Relaxed point defects in Lu2SiO5 (C2/c)

Each is one defect in a periodic cell, named by the atoms that it adds and removes. Nearby atoms may have rearranged, and its site needn't be the most stable one. Unless it was free, the lattice is the bulk crystal's, which may come from another functional.

One interstitial Ru atom (Lu24O60RuSi12, charge +2), loosely relaxed in r2SCAN:
97
Lattice="-5.4506 0 8.651 -7.128 9.9612 -0.0065 -7.128 -9.9612 -0.0065" pbc="T T T"
Lu -8.017 4.935 0.212
Lu -7.841 -8.35 0.267
Lu -7.78 -1.679 0.292
O -3.136 -2.909 0.489
O -10.374 0.447 0.527
O -3.276 3.807 0.482
O -7.963 2.728 0.838
Ru -5.166 4.804 0.764
O -7.839 -3.951 0.868
O -7.922 9.299 0.895
O -6.617 -6.67 1.15
O -6.527 0.065 1.193
O -6.582 6.363 1.167
Lu -9.831 -4.081 1.448
Lu -2.878 -0.877 1.427
Lu -10.065 2.459 1.404
O -5.182 -4.308 1.491
O -9.756 -1.922 1.504
O -12.344 -1.091 1.489
O -2.785 1.368 1.477
O -5.284 2.669 1.528
Si -10.795 -0.654 1.644
O -9.807 4.691 1.574
Si -10.758 6.033 1.645
Si -3.639 2.726 1.677
Si -13.351 2.73 2.614
O -11.768 -4.35 2.714
O -7.17 -1.881 2.711
Si -6.174 -0.577 2.651
O -4.623 -0.978 2.822
O -14.373 1.449 2.761
O -11.813 2.269 2.767
Si -6.25 5.998 2.752
Lu -6.867 -4.088 2.905
Lu -14.047 -0.736 2.914
Lu -7.031 2.486 2.943
O -7.217 4.722 3.016
O -10.277 -6.637 3.081
O -10.417 -0.085 3.118
O -10.348 6.646 3.094
O -8.973 -3.947 3.444
O -9.094 2.609 3.418
O -9.012 9.311 3.453
O -13.726 -2.773 3.753
O -6.655 0.466 3.798
O -13.723 3.829 3.753
Lu -9.156 -8.36 4.043
Lu -9.122 -1.675 4.024
Lu -9.205 4.927 3.98
Lu -10.516 -4.927 4.616
Lu -10.63 1.617 4.581
Lu -10.548 8.334 4.629
O -5.858 2.838 4.816
O -5.87 -3.755 4.857
O -13.017 -0.415 4.875
O -10.683 3.88 5.142
O -10.67 -9.338 5.205
O -10.658 -2.682 5.162
O -9.36 -6.629 5.486
O -9.356 0.026 5.522
O -9.405 6.573 5.575
Lu -5.623 0.826 5.738
Lu -12.741 4.163 5.688
O -7.879 4.284 5.736
O -12.491 -4.704 5.779
Lu -12.733 -2.48 5.756
O -7.913 -2.326 5.809
O -15.071 0.998 5.835
Si -13.444 -6.033 5.922
O -5.376 -1.386 5.892
O -12.534 1.949 5.949
Si -6.357 -2.696 5.994
Si -13.516 0.627 6.017
Si -8.937 -6.056 6.941
Si -16.093 -2.75 7.003
Si -8.928 0.587 6.988
Lu -9.567 4.046 7.011
O -14.495 4.277 7.042
O -9.889 -4.724 7.071
O -17.026 -1.408 7.1
O -7.374 1.009 7.116
Lu -9.65 -2.507 7.196
O -14.514 -2.449 7.168
Lu -16.809 0.812 7.218
O -9.918 1.897 7.161
O -13.088 -6.591 7.412
O -13.141 0.024 7.481
O -13.114 6.682 7.46
O -11.735 -2.658 7.744
O -11.674 4.059 7.744
O -11.767 -9.325 7.774
O -9.327 -0.511 8.115
O -16.495 2.855 8.093
O -16.595 -3.79 8.184
Lu -11.826 -4.96 8.323
Lu -11.906 1.705 8.324
Lu -11.875 8.366 8.315

One interstitial Ru atom (Lu24O60RuSi12, charge +4, atomic moments summing to 1.9 μB), loosely relaxed in r2SCAN:
97
Lattice="-5.4506 0 8.651 -7.128 9.9612 -0.0065 -7.128 -9.9612 -0.0065" pbc="T T T"
Lu -7.905 -1.884 0.174
Lu -7.833 5.169 0.235
Lu -7.823 -8.317 0.33
O -3.121 -2.839 0.496
O -3.256 3.75 0.528
O -10.023 0.58 0.776
O -7.944 -4.029 0.887
O -7.917 9.361 0.888
O -7.979 2.388 1.041
O -6.424 -6.72 1.183
O -6.904 -0.138 1.209
O -6.575 6.755 1.222
Lu -10.047 -4.216 1.43
O -9.857 -1.995 1.406
Lu -2.86 -0.798 1.412
Lu -10.358 2.828 1.372
O -5.158 -4.309 1.5
O -12.295 -0.772 1.54
O -5.223 2.204 1.454
O -2.634 1.406 1.553
Si -3.668 2.658 1.648
O -9.723 4.824 1.608
Si -10.724 -0.661 1.673
Si -10.756 6.119 1.655
Ru -8.486 0.835 2.165
Si -6.245 -0.662 2.659
Si -13.307 2.661 2.676
O -7.26 4.832 2.729
Si -6.217 6.12 2.671
O -11.82 -4.323 2.824
O -4.674 -0.775 2.783
O -14.347 1.414 2.769
Lu -6.925 -4.211 2.899
O -7.116 -1.993 2.928
Lu -14.107 -0.787 2.915
O -11.756 2.197 2.873
Lu -6.627 2.829 2.954
O -10.543 -6.721 3.138
O -10.074 -0.139 3.126
O -10.394 6.761 3.099
O -9.007 2.374 3.289
O -9.032 -4.033 3.443
O -9.053 9.359 3.44
O -6.941 0.58 3.554
O -13.836 -2.824 3.824
O -13.715 3.754 3.795
Lu -9.154 -8.318 3.993
Lu -9.154 5.157 4.092
Lu -9.069 -1.887 4.152
Lu -10.584 -4.972 4.645
Lu -10.59 8.422 4.595
Lu -10.586 1.638 4.729
O -12.93 -0.42 4.792
O -5.915 -3.822 4.867
O -5.932 2.842 4.951
O -10.616 3.914 5.128
O -10.671 -9.278 5.232
O -10.662 -2.741 5.219
O -9.246 -6.585 5.458
O -9.463 6.744 5.546
O -9.351 -0.057 5.572
Lu -12.731 -2.491 5.714
O -5.452 -1.345 5.719
Lu -12.74 4.132 5.741
Lu -5.641 0.829 5.828
O -15.042 0.93 5.787
O -7.965 4.334 5.806
O -12.536 -4.725 5.88
O -7.917 -2.403 5.926
O -12.515 1.916 5.928
Si -13.54 -6.004 6.049
Si -6.335 -2.709 5.969
Si -13.481 0.573 5.96
Si -8.889 -6.006 6.927
Si -16.09 -2.713 7.006
O -14.51 -2.397 7.048
Si -8.946 0.568 7.021
O -9.897 -4.731 7.102
Lu -16.786 0.826 7.142
O -9.919 1.908 7.059
O -7.385 0.934 7.186
Lu -9.69 4.127 7.239
O -14.466 4.344 7.169
Lu -9.692 -2.497 7.264
O -16.977 -1.35 7.251
O -13.078 -0.051 7.411
O -12.962 6.75 7.43
O -13.181 -6.583 7.518
O -11.756 -9.277 7.742
O -11.762 -2.736 7.758
O -11.816 3.923 7.854
O -16.486 2.834 8.023
O -16.503 -3.826 8.109
O -9.483 -0.432 8.189
Lu -11.847 -4.967 8.335
Lu -11.852 1.65 8.255
Lu -11.835 8.423 8.383

One interstitial Ru atom (Lu24O60RuSi12), loosely relaxed in r2SCAN:
97
Lattice="-5.4506 0 8.651 -7.128 9.9612 -0.0065 -7.128 -9.9612 -0.0065" pbc="T T T"
Lu -7.93 -8.243 0.257
Lu -7.866 -1.697 0.286
Lu -8.031 4.978 0.25
O -9.815 -6.477 0.365
O -3.123 -2.953 0.509
O -10.32 0.394 0.497
O -7.94 -3.936 0.874
O -8.009 2.659 0.863
O -7.945 9.321 0.897
O -6.581 -0.04 1.141
Ru -5.468 4.477 1.057
O -6.618 -6.642 1.18
O -6.559 6.499 1.176
Lu -10 -4.268 1.415
Lu -2.881 -0.895 1.445
Lu -10.056 2.411 1.447
O -5.109 2.371 1.393
O -5.238 -4.268 1.493
O -9.845 -2.004 1.541
O -12.362 -0.997 1.484
Si -10.79 -0.666 1.638
O -2.695 1.28 1.644
Si -3.507 2.708 1.574
O -9.873 4.647 1.561
Si -10.797 5.998 1.661
Si -6.202 -0.552 2.638
Si -13.353 2.765 2.65
O -11.863 -4.437 2.842
O -7.211 -1.849 2.809
O -4.657 -1 2.799
O -14.366 1.485 2.811
O -11.81 2.317 2.818
Si -6.291 6.067 2.752
Lu -6.949 -4.071 2.909
Lu -14.057 -0.694 2.9
Lu -6.959 2.673 2.868
O -10.238 -6.579 3.003
O -10.381 -0.042 3.087
O -7.36 4.896 3.121
O -10.404 6.608 3.112
O -9.042 -3.97 3.449
O -9.064 2.651 3.465
O -9.022 9.281 3.469
O -6.591 0.589 3.724
O -13.658 -2.671 3.755
O -13.729 3.87 3.782
Lu -9.197 -8.36 4.003
Lu -9.174 -1.712 4.005
Lu -9.27 4.927 4.101
Lu -10.582 -4.95 4.623
Lu -10.603 1.668 4.629
Lu -10.592 8.346 4.617
O -5.877 -3.732 4.85
O -12.988 -0.359 4.837
O -5.85 2.95 4.781
O -10.693 -9.338 5.199
O -10.658 -2.702 5.201
O -10.688 3.895 5.303
O -9.412 -6.646 5.507
O -9.364 -0.004 5.506
O -9.328 6.696 5.483
Lu -12.721 -2.409 5.746
Lu -5.635 0.912 5.731
O -12.564 -4.629 5.843
O -7.946 -2.354 5.817
O -15.098 0.978 5.816
Lu -12.754 4.188 5.751
Si -13.474 -5.99 5.942
O -5.434 -1.338 5.88
O -12.577 1.983 5.915
O -7.931 4.258 5.875
Si -6.376 -2.676 5.982
Si -13.531 0.65 5.988
Si -16.026 -2.721 6.947
Si -8.973 -6.078 6.965
Si -8.943 0.561 6.974
O -9.939 -4.756 7.118
O -14.484 -2.263 7.074
O -17.06 -1.447 7.131
O -7.4 1.022 7.088
O -9.969 1.834 7.136
O -14.542 4.301 7.063
Lu -9.661 -2.542 7.227
Lu -16.833 0.786 7.221
O -12.954 -6.639 7.345
Lu -9.593 4.027 7.294
O -13.125 0.03 7.435
O -13.106 6.683 7.439
O -11.795 -9.296 7.775
O -11.751 -2.639 7.774
O -11.791 3.951 7.824
O -16.326 -3.859 8.055
O -9.291 -0.543 8.112
O -16.479 2.806 8.11
Lu -11.895 -4.924 8.339
Lu -11.933 1.677 8.329
Lu -11.904 8.387 8.339

One interstitial Ru atom (Lu24O60RuSi12, charge -2), loosely relaxed in r2SCAN:
97
Lattice="-5.4506 0 8.651 -7.128 9.9612 -0.0065 -7.128 -9.9612 -0.0065" pbc="T T T"
Lu -7.908 -1.724 0.224
Lu -8.019 -8.176 0.279
Lu -7.916 4.988 0.279
O -9.838 -6.498 0.378
O -10.296 0.391 0.481
O -3.176 -2.849 0.553
O -7.947 2.654 0.843
O -8.012 9.451 0.846
O -7.897 -3.926 0.864
Ru -5.324 4.553 0.97
O -6.631 -6.653 1.194
O -6.769 -0.155 1.178
Lu -9.967 -4.328 1.391
Lu -2.963 -0.722 1.429
Lu -9.984 2.434 1.409
O -6.954 6.81 1.351
O -5.21 -4.3 1.489
O -9.833 -2.011 1.52
O -12.356 -0.988 1.457
O -9.822 4.689 1.5
Si -10.78 -0.671 1.619
O -5.084 1.644 1.632
Si -3.792 2.75 1.59
O -2.642 1.406 1.69
Si -10.776 6.022 1.656
Si -13.326 2.729 2.648
Si -6.246 -0.575 2.663
Si -6.308 6.084 2.691
O -11.826 -4.294 2.751
O -4.698 -1.055 2.788
O -11.762 2.331 2.755
Lu -6.808 2.692 2.809
Lu -6.919 -4.098 2.908
O -7.188 -1.911 2.935
Lu -14.113 -0.811 2.857
O -14.306 1.434 2.853
O -10.339 -6.587 3.05
O -10.374 -0.062 3.073
O -7.295 4.86 3.135
O -10.429 6.552 3.145
O -9.016 -4.002 3.439
O -9.019 2.664 3.417
O -9.065 9.263 3.431
O -13.627 -2.728 3.823
O -6.623 0.561 3.757
O -13.691 3.851 3.771
Lu -9.193 -8.326 3.95
Lu -9.155 -1.727 3.988
Lu -9.22 4.916 4.075
Lu -10.592 -4.963 4.572
Lu -10.567 1.69 4.578
Lu -10.616 8.325 4.586
O -13.024 -0.389 4.787
O -5.796 2.95 4.799
O -5.862 -3.752 4.862
O -10.673 -9.341 5.178
O -10.627 -2.703 5.203
O -10.647 3.899 5.264
O -9.332 -0.002 5.45
O -9.316 6.722 5.449
O -9.366 -6.606 5.489
Lu -12.687 -2.386 5.725
Lu -5.62 0.911 5.723
O -12.521 -4.625 5.847
O -7.935 -2.373 5.843
O -15.073 0.977 5.829
O -12.558 1.987 5.751
Lu -12.708 4.161 5.752
O -7.896 4.267 5.843
Si -13.444 -5.975 5.933
O -5.438 -1.339 5.872
Si -13.491 0.66 5.943
Si -6.361 -2.69 5.985
Si -16.007 -2.697 6.907
Si -8.94 0.573 6.913
Si -8.926 -6.066 6.958
O -14.485 -2.16 6.995
O -7.405 1.039 7.055
O -9.97 1.837 7.057
O -14.495 4.306 7.074
O -9.894 -4.751 7.154
Lu -9.649 -2.545 7.239
O -17.08 -1.466 7.151
Lu -16.825 0.778 7.201
Lu -9.539 4.016 7.29
O -12.963 -6.602 7.357
O -13.005 0.064 7.382
O -13.07 6.69 7.442
O -11.793 -9.26 7.75
O -11.738 -2.656 7.769
O -11.731 3.969 7.78
O -16.167 -3.871 7.991
O -9.335 -0.506 8.059
O -16.447 2.796 8.08
Lu -11.857 -4.928 8.342
Lu -11.971 8.454 8.348
Lu -11.799 1.652 8.451

One interstitial Ru atom (Lu24O60RuSi12, charge -4), loosely relaxed in r2SCAN:
97
Lattice="-5.4506 0 8.651 -7.128 9.9612 -0.0065 -7.128 -9.9612 -0.0065" pbc="T T T"
Lu -7.897 -1.726 0.205
Lu -8.046 -8.231 0.26
O -2.69 3.427 0.263
O -10.168 0.444 0.408
Lu -7.737 4.936 0.417
O -3.259 -2.827 0.592
O -7.944 -3.98 0.843
O -0.917 -0.511 0.804
O -7.942 2.568 0.823
O -6.674 -6.704 1.215
O -12.374 -0.604 1.246
O -6.637 -0.113 1.185
Lu -10.083 -4.231 1.301
O -9.907 -1.954 1.401
Lu -2.939 -0.792 1.427
Lu -9.997 2.455 1.415
O -9.862 4.678 1.381
O -6.804 7.069 1.423
Si -10.79 -0.57 1.536
O -5.096 2.26 1.457
O -5.261 -4.312 1.566
O -2.745 1.336 1.665
Si -3.454 2.912 1.688
Si -10.804 5.984 1.656
Ru -5.217 4.371 2.154
O -7.405 4.575 2.564
Si -13.031 -3.546 2.725
Si -6.279 -0.693 2.662
Si -13.352 2.675 2.66
O -7.302 -1.961 2.819
O -4.721 -1.115 2.796
Lu -14.01 -0.953 2.823
O -11.77 2.361 2.774
Lu -7.045 -4.186 2.896
O -14.25 1.321 2.856
Lu -6.975 2.454 2.858
O -9.599 -6.682 3.027
O -10.34 0.037 2.984
O -10.381 6.507 3.136
O -9.143 -3.945 3.339
O -12.068 -2.276 3.267
O -9.029 9.21 3.421
O -9.038 2.639 3.451
O -6.652 0.416 3.778
O -13.749 3.773 3.798
Lu -9.427 -1.82 3.94
Lu -9.071 -8.484 4.014
O -14.197 -3.22 3.963
Lu -8.917 5.07 4.039
Lu -10.647 -5.135 4.345
Lu -10.569 1.731 4.58
Lu -10.608 8.292 4.57
O -5.981 -3.809 4.863
O -13.19 -0.509 4.874
O -6.005 2.78 4.859
O -10.691 -9.392 5.159
O -10.602 3.976 5.234
O -10.593 -2.912 5.326
Lu -12.735 -2.595 5.537
O -9.474 -0.066 5.462
O -9.424 6.716 5.504
O -9.53 -6.648 5.63
Lu -5.65 0.798 5.721
O -12.558 1.906 5.766
Lu -12.715 4.132 5.754
O -12.438 -4.797 5.859
O -7.967 -2.352 5.861
O -5.427 -1.431 5.877
O -15.094 0.999 5.91
O -7.881 4.325 5.91
Si -13.455 -6.064 5.98
Si -6.415 -2.745 6.014
Si -13.53 0.599 5.992
Si -16.072 -2.699 6.937
Si -9.002 0.531 6.901
Si -8.962 -6.066 7.046
O -14.505 -2.319 7.028
O -7.45 0.945 7.015
O -9.965 1.856 7.013
O -14.503 4.214 7.082
O -17.06 -1.404 7.154
Lu -16.875 0.829 7.235
Lu -9.698 -2.575 7.255
Lu -9.639 4.046 7.275
O -12.972 -6.669 7.4
O -9.84 -4.743 7.412
O -13.053 0.05 7.442
O -13.097 6.648 7.475
O -11.858 -9.252 7.694
O -11.805 -2.691 7.734
O -11.766 3.898 7.75
O -16.451 -3.854 8.009
O -9.418 -0.489 8.089
O -16.51 2.786 8.164
Lu -11.868 -4.962 8.349
Lu -11.974 8.461 8.322
Lu -11.825 1.651 8.37

One interstitial Ru atom (Lu24O60RuSi12, charge -3, atomic moments summing to 0.7 μB), loosely relaxed in r2SCAN:
97
Lattice="-5.4506 0 8.651 -7.128 9.9612 -0.0065 -7.128 -9.9612 -0.0065" pbc="T T T"
Lu -7.901 -1.723 0.227
Lu -8.021 -8.161 0.281
Lu -7.923 5.073 0.288
O -9.687 -6.503 0.364
O -10.289 0.388 0.486
O -3.197 -2.849 0.556
O -0.899 -0.453 0.818
O -7.896 -3.922 0.869
O -7.948 2.638 0.864
Ru -5.367 4.498 0.975
O -6.601 -6.662 1.183
O -6.759 -0.164 1.185
Lu -9.979 -4.378 1.387
O -12.349 -0.996 1.438
Lu -2.952 -0.733 1.426
Lu -9.978 2.444 1.406
O -5.223 -4.296 1.498
O -9.827 -2.017 1.521
O -9.838 4.692 1.494
O -7.226 7.03 1.488
Si -10.776 -0.679 1.618
Si -3.769 2.745 1.558
O -2.658 1.389 1.666
Si -10.788 6.021 1.662
O -5.098 1.637 1.757
Si -13.323 2.718 2.645
Si -6.328 6.077 2.569
O -11.82 -4.346 2.735
Si -6.24 -0.559 2.678
O -4.695 -1.052 2.803
Lu -14.128 -0.89 2.833
O -14.304 1.421 2.835
O -11.755 2.33 2.757
Lu -6.821 2.72 2.826
Lu -6.929 -4.097 2.911
O -7.179 -1.907 2.949
O -10.277 -6.574 3.018
O -10.386 -0.075 3.078
O -7.32 4.879 3.143
O -10.442 6.544 3.153
O -9.02 -4.001 3.441
O -9.027 2.671 3.426
O -9.068 9.261 3.428
O -13.508 -2.768 3.792
O -6.647 0.56 3.782
O -13.701 3.849 3.758
Lu -9.179 -8.325 3.931
Lu -9.157 -1.74 3.979
Lu -9.216 4.92 4.095
Lu -10.622 -4.97 4.539
Lu -10.563 1.692 4.582
Lu -10.613 8.33 4.587
O -13.072 -0.418 4.792
O -5.763 2.973 4.78
O -5.862 -3.76 4.874
O -10.662 -9.339 5.173
O -10.621 -2.714 5.207
O -10.643 3.903 5.285
O -9.336 -0.026 5.443
O -9.288 6.737 5.442
O -9.386 -6.594 5.489
Lu -12.687 -2.398 5.707
Lu -5.607 0.934 5.724
O -12.568 1.98 5.667
O -7.934 -2.377 5.845
O -15.076 0.993 5.834
Lu -12.712 4.141 5.761
Si -13.427 -5.981 5.936
O -12.516 -4.625 5.88
O -5.438 -1.331 5.858
Si -13.492 0.662 5.935
O -7.882 4.244 5.864
Si -6.359 -2.683 5.981
Si -15.997 -2.7 6.912
Si -8.941 0.562 6.899
Si -8.932 -6.059 6.957
O -14.479 -2.149 7.003
O -7.408 1.037 7.033
O -9.985 1.816 7.023
O -17.077 -1.473 7.149
O -14.504 4.32 7.065
O -9.896 -4.751 7.192
Lu -9.659 -2.55 7.236
Lu -16.813 0.774 7.2
O -12.905 -6.644 7.328
Lu -9.537 3.979 7.337
O -12.984 0.105 7.382
O -13.068 6.723 7.448
O -11.779 -9.271 7.734
O -11.739 -2.65 7.771
O -11.781 3.974 7.774
O -16.15 -3.887 7.981
O -9.332 -0.505 8.057
O -16.436 2.788 8.073
Lu -11.866 -4.935 8.345
Lu -11.985 8.475 8.359
Lu -11.75 1.674 8.527

One interstitial Ru atom (Lu24O60RuSi12, charge -1, atomic moments summing to 0.9 μB), loosely relaxed in r2SCAN:
97
Lattice="-5.4506 0 8.651 -7.128 9.9612 -0.0065 -7.128 -9.9612 -0.0065" pbc="T T T"
Lu -7.977 -8.227 0.27
Lu -7.877 -1.722 0.269
Lu -7.93 5.028 0.294
O -2.724 3.456 0.375
O -3.171 -2.897 0.533
O -10.295 0.405 0.496
O -7.994 9.458 0.84
O -7.922 -3.953 0.876
O -7.974 2.656 0.862
Ru -5.375 4.439 1.038
O -6.64 -6.664 1.201
O -6.659 -0.094 1.155
Lu -9.99 -4.281 1.408
Lu -2.902 -0.837 1.437
Lu -10.019 2.444 1.42
O -7.034 6.904 1.412
O -5.227 -4.305 1.506
O -9.827 -2.002 1.528
O -12.344 -0.991 1.457
O -5.135 2.104 1.468
O -9.837 4.681 1.537
Si -10.775 -0.663 1.63
Si -3.597 2.724 1.609
O -2.684 1.327 1.701
Si -10.792 6.01 1.663
Si -6.226 -0.568 2.65
Si -13.344 2.715 2.657
Si -6.333 6.09 2.677
O -11.85 -4.311 2.762
O -4.67 -0.993 2.792
O -14.321 1.415 2.843
O -11.781 2.32 2.785
Lu -6.941 -4.107 2.915
O -7.194 -1.889 2.86
Lu -14.098 -0.847 2.858
Lu -6.916 2.67 2.855
O -10.272 -6.573 3.043
O -10.373 -0.063 3.089
O -7.338 4.859 3.096
O -10.43 6.587 3.135
O -9.036 -3.98 3.448
O -9.048 2.654 3.446
O -9.042 9.247 3.452
O -6.614 0.573 3.737
O -13.725 3.831 3.784
O -13.627 -2.758 3.855
Lu -9.166 -8.359 3.988
Lu -9.158 -1.725 4.008
Lu -9.243 4.933 4.085
Lu -10.601 -4.942 4.603
Lu -10.589 1.67 4.601
Lu -10.607 8.337 4.607
O -13.029 -0.396 4.793
O -5.827 2.954 4.791
O -5.88 -3.755 4.858
O -10.676 -9.334 5.189
O -10.644 -2.698 5.211
O -10.675 3.898 5.27
O -9.373 -6.608 5.497
O -9.357 -0.009 5.489
O -9.348 6.697 5.489
Lu -5.624 0.914 5.726
Lu -12.71 -2.401 5.756
O -7.934 -2.368 5.844
O -15.088 0.974 5.833
O -12.565 1.961 5.848
Lu -12.744 4.159 5.76
Si -13.457 -5.981 5.947
O -12.528 -4.635 5.87
O -5.44 -1.337 5.862
O -7.91 4.278 5.86
Si -6.362 -2.689 5.986
Si -13.517 0.63 5.952
Si -16.04 -2.711 6.947
Si -8.944 0.573 6.948
Si -8.942 -6.057 6.967
O -9.915 -4.745 7.144
O -14.497 -2.251 7.065
O -17.078 -1.444 7.144
O -7.405 1.038 7.061
O -9.971 1.844 7.098
O -14.513 4.318 7.096
Lu -9.661 -2.539 7.239
Lu -16.827 0.786 7.22
Lu -9.586 4.032 7.268
O -12.967 -6.628 7.359
O -13.067 0.004 7.391
O -13.052 6.688 7.438
O -11.794 -9.263 7.753
O -11.74 -2.66 7.793
O -11.773 3.936 7.79
O -16.315 -3.856 8.053
O -9.311 -0.512 8.097
O -16.47 2.81 8.093
Lu -11.87 -4.937 8.346
Lu -11.904 1.658 8.351
Lu -11.955 8.443 8.355

One interstitial Ru atom (Lu24O60RuSi12, charge +1, atomic moments summing to 1 μB), loosely relaxed in r2SCAN:
97
Lattice="-5.4506 0 8.651 -7.128 9.9612 -0.0065 -7.128 -9.9612 -0.0065" pbc="T T T"
Lu -8.077 5.013 0.227
Lu -7.926 -8.259 0.268
Lu -7.858 -1.688 0.313
O -9.858 -6.443 0.362
O -3.088 -2.986 0.502
O -10.309 0.385 0.507
O -7.903 -3.938 0.888
O -7.97 2.727 0.871
Ru -5.46 4.698 0.927
O -7.951 9.358 0.907
O -6.617 -6.649 1.168
O -6.561 0.046 1.178
O -6.644 6.567 1.213
Lu -9.923 -4.256 1.44
Lu -10.048 2.407 1.429
O -5.125 2.615 1.351
O -5.223 -4.269 1.493
O -9.843 -2.015 1.533
O -12.367 -1.005 1.499
Lu -2.875 -0.926 1.459
Si -10.793 -0.68 1.642
Si -3.495 2.719 1.577
O -9.865 4.635 1.592
O -2.762 1.27 1.651
Si -10.784 5.994 1.668
Si -6.192 -0.557 2.648
Si -13.35 2.757 2.637
O -11.872 -4.358 2.78
O -7.217 -1.843 2.759
O -4.655 -1.018 2.811
O -14.382 1.49 2.813
O -11.81 2.285 2.788
Si -6.32 6.096 2.773
Lu -6.916 -4.065 2.92
Lu -14.067 -0.692 2.915
Lu -7.008 2.561 2.904
O -10.231 -6.53 2.976
O -7.296 4.814 3.039
O -10.38 -0.067 3.093
O -10.372 6.617 3.11
O -9.02 -3.961 3.46
O -9.065 2.601 3.459
O -9.03 9.279 3.482
O -13.749 -2.695 3.812
O -6.593 0.55 3.766
O -13.699 3.871 3.767
Lu -9.207 -8.358 4.012
Lu -9.172 -1.715 4.017
Lu -9.234 4.921 4.065
Lu -10.589 -4.93 4.613
Lu -10.635 1.62 4.609
Lu -10.591 8.325 4.641
O -12.974 -0.357 4.846
O -5.827 2.933 4.754
O -5.856 -3.713 4.85
O -10.685 -9.349 5.214
O -10.675 -2.7 5.204
O -10.663 3.858 5.245
O -9.411 -6.633 5.48
O -9.373 -0.009 5.52
O -9.377 6.626 5.539
Lu -12.731 4.202 5.724
O -12.552 -4.634 5.82
Lu -12.742 -2.412 5.782
O -7.942 -2.353 5.813
Lu -5.62 0.912 5.758
O -15.099 0.975 5.81
O -7.902 4.245 5.822
Si -13.443 -6.003 5.917
O -5.431 -1.326 5.896
Si -6.371 -2.665 5.985
Si -13.535 0.647 5.994
O -12.578 1.984 5.951
Si -8.964 -6.082 6.942
Si -16.078 -2.781 7.003
Si -8.943 0.545 6.987
O -14.533 4.304 7.036
O -9.934 -4.764 7.109
O -7.406 1.028 7.099
Lu -9.658 -2.552 7.228
O -14.519 -2.378 7.15
O -17.064 -1.469 7.164
Lu -16.822 0.768 7.23
O -9.974 1.819 7.164
Lu -9.548 3.98 7.193
O -12.952 -6.65 7.329
O -13.146 0.014 7.444
O -13.11 6.695 7.441
O -11.788 -9.287 7.792
O -11.75 -2.636 7.784
O -11.76 4.018 7.778
O -16.461 -3.923 8.12
O -9.28 -0.562 8.124
O -16.451 2.797 8.09
Lu -11.878 -4.938 8.339
Lu -11.95 1.703 8.307
Lu -11.919 8.406 8.345

One interstitial Ru atom (Lu24O60RuSi12, charge +3, atomic moments summing to 0.9 μB), loosely relaxed in r2SCAN:
97
Lattice="-5.4506 0 8.651 -7.128 9.9612 -0.0065 -7.128 -9.9612 -0.0065" pbc="T T T"
Lu -7.898 -1.859 0.187
Lu -7.828 -8.316 0.316
Lu -7.817 5.113 0.254
O -3.148 -2.827 0.506
O -3.261 3.755 0.533
O -10.087 0.555 0.706
O -7.943 -4.019 0.885
O -7.925 9.354 0.884
O -7.963 2.43 0.999
O -6.479 -6.704 1.188
O -6.851 -0.131 1.198
O -6.576 6.732 1.214
Lu -10.043 -4.21 1.431
O -9.855 -1.992 1.416
Lu -2.873 -0.792 1.418
Lu -10.253 2.76 1.377
O -5.169 -4.303 1.503
O -12.305 -0.809 1.528
O -5.22 2.213 1.486
O -2.637 1.408 1.55
O -9.731 4.819 1.59
Si -10.732 -0.652 1.656
Si -3.668 2.667 1.661
Si -10.762 6.11 1.656
Ru -8.489 0.793 2.164
Si -6.244 -0.65 2.67
Si -13.308 2.667 2.666
O -7.247 4.823 2.74
Si -6.212 6.11 2.669
O -11.806 -4.308 2.824
O -4.67 -0.808 2.796
O -14.342 1.411 2.776
O -11.757 2.209 2.843
Lu -6.928 -4.206 2.9
O -7.121 -1.99 2.913
Lu -14.1 -0.789 2.91
Lu -6.725 2.764 2.952
O -10.493 -6.704 3.137
O -10.126 -0.132 3.128
O -10.396 6.736 3.109
O -9.015 2.428 3.329
O -9.03 -4.021 3.445
O -9.049 9.354 3.444
O -6.886 0.559 3.619
O -13.819 -2.821 3.817
O -13.711 3.757 3.794
Lu -9.15 -8.318 4.01
Lu -9.078 -1.857 4.136
Lu -9.162 5.11 4.071
Lu -10.579 -4.965 4.643
Lu -10.582 8.41 4.606
Lu -10.576 1.657 4.699
O -12.957 -0.421 4.799
O -5.928 -3.823 4.871
O -5.912 2.856 4.94
O -10.633 3.928 5.145
O -10.666 -9.283 5.236
O -10.663 -2.729 5.217
O -9.248 -6.576 5.466
O -9.438 6.724 5.535
O -9.358 -0.049 5.566
Lu -12.731 -2.484 5.718
Lu -12.748 4.129 5.747
O -5.435 -1.363 5.755
Lu -5.643 0.826 5.796
O -15.045 0.943 5.81
O -7.957 4.332 5.8
O -12.531 -4.715 5.879
O -7.918 -2.386 5.92
O -12.516 1.921 5.921
Si -13.529 -6.002 6.037
Si -6.342 -2.716 5.98
Si -13.482 0.582 5.969
Si -8.898 -6.004 6.941
Si -16.084 -2.718 6.996
Si -8.945 0.579 7.01
O -9.897 -4.718 7.103
O -14.508 -2.384 7.055
O -9.911 1.918 7.06
O -16.993 -1.365 7.22
Lu -16.786 0.825 7.177
O -7.382 0.945 7.165
Lu -9.679 4.128 7.233
O -14.471 4.336 7.176
Lu -9.693 -2.487 7.259
O -13.069 -0.045 7.414
O -12.988 6.725 7.441
O -13.179 -6.575 7.512
O -11.763 -9.282 7.74
O -11.762 -2.727 7.76
O -11.793 3.932 7.835
O -16.509 2.851 8.038
O -16.493 -3.824 8.107
O -9.463 -0.428 8.18
Lu -11.848 -4.964 8.339
Lu -11.851 1.663 8.28
Lu -11.847 8.41 8.371
